Relaxed surfaces of MgZnPt2 (I4/mmm)

Miller indices refer to the conventional cell with roughly a = 4.2 Å, c = 6.8 Å. A slab's termination, or an adsorbate's site, needn't be the most stable one. Unless it was free, the lattice is the bulk crystal's, which may come from another functional.

A (112) slab (7 Mg, 14 Pt and 7 Zn atoms), relaxed in r2SCAN:
28
Lattice="4.5622 0 0 0 5.7772 0 0 0 27.7351" pbc="T T F"
Mg 1.976 2.889 6.968
Zn 1.97 0 7.156
Pt 4.261 1.406 7.285
Pt 4.261 4.372 7.285
Pt 2.26 1.463 9.388
Zn 0.016 2.889 9.389
Pt 2.26 4.315 9.388
Mg 0.002 0 9.455
Zn 2.711 0 11.609
Pt 0.437 1.451 11.649
Mg 2.722 2.889 11.626
Pt 0.437 4.326 11.649
Mg 0.904 0 13.868
Pt 3.185 1.441 13.868
Zn 0.904 2.889 13.868
Pt 3.185 4.336 13.868
Zn 3.66 0 16.126
Pt 1.372 1.451 16.086
Mg 3.649 2.889 16.109
Pt 1.372 4.326 16.086
Mg 1.807 0 18.28
Pt 4.111 1.463 18.347
Zn 1.793 2.889 18.346
Pt 4.111 4.315 18.347
Pt 2.11 1.406 20.45
Pt 2.11 4.372 20.45
Zn 4.401 0 20.579
Mg 4.395 2.889 20.767

A (213) slab (16 Mg, 32 Pt and 16 Zn atoms), relaxed in r2SCAN:
64
Lattice="4.5622 0 0 -0.9043 17.8993 0 0 0 25.8664" pbc="T T F"
Mg -0.635 17.882 7.231
Pt 2.516 1.435 7.717
Pt -0.445 10.484 7.762
Zn 0.199 2.796 7.886
Zn 1.862 11.679 7.924
Pt 2.459 4.149 8.353
Mg 0.152 5.633 8.407
Pt -0.365 13.118 8.365
Mg 1.902 14.554 8.39
Pt 2.413 6.982 9.049
Pt -0.387 15.894 8.988
Zn 0.092 8.367 9.191
Zn 1.878 17.286 9.264
Pt 0.479 0.81 9.716
Pt 2.28 9.711 9.667
Mg 2.772 2.232 10.14
Mg 0.02 11.149 10.142
Pt 0.465 3.658 10.402
Pt 2.256 12.605 10.432
Zn 2.778 5.051 10.752
Zn 0.005 13.977 10.773
Pt 0.452 6.441 11.104
Pt 2.244 15.375 11.105
Mg 2.753 7.84 11.498
Mg -0.007 16.778 11.494
Pt 3.186 0.263 11.86
Pt 0.464 9.203 11.871
Zn 0.91 1.701 12.215
Zn 2.714 10.625 12.18
Pt 3.212 3.097 12.598
Pt 0.438 12.028 12.6
Mg 0.924 4.491 12.917
Mg 2.714 13.412 12.949
Pt 3.2 5.876 13.267
Pt 0.426 14.806 13.268
Zn 0.923 7.278 13.687
Zn 2.727 16.203 13.652
Pt 3.173 8.701 13.996
Pt 0.452 17.641 14.007
Mg 3.645 1.126 14.372
Mg 0.884 10.063 14.368
Pt 1.394 2.529 14.762
Pt 3.185 11.462 14.762
Zn 3.633 3.926 15.094
Zn 0.86 12.853 15.114
Pt 1.381 5.299 15.434
Pt 3.173 14.246 15.464
Mg 3.617 6.754 15.724
Mg 0.865 15.672 15.726
Pt 1.358 8.192 16.2
Pt 3.158 17.094 16.151
Zn 1.759 0.617 16.602
Zn 3.546 9.537 16.675
Pt 1.224 10.922 16.817
Pt 4.025 2.01 16.879
Mg 1.735 3.349 17.477
Pt 4.002 4.785 17.502
Mg 3.485 12.27 17.459
Pt 1.179 13.755 17.513
Zn 1.775 6.225 17.942
Zn 3.439 15.107 17.98
Pt 4.083 7.419 18.105
Pt 1.122 16.469 18.15
Mg 4.273 0.022 18.636
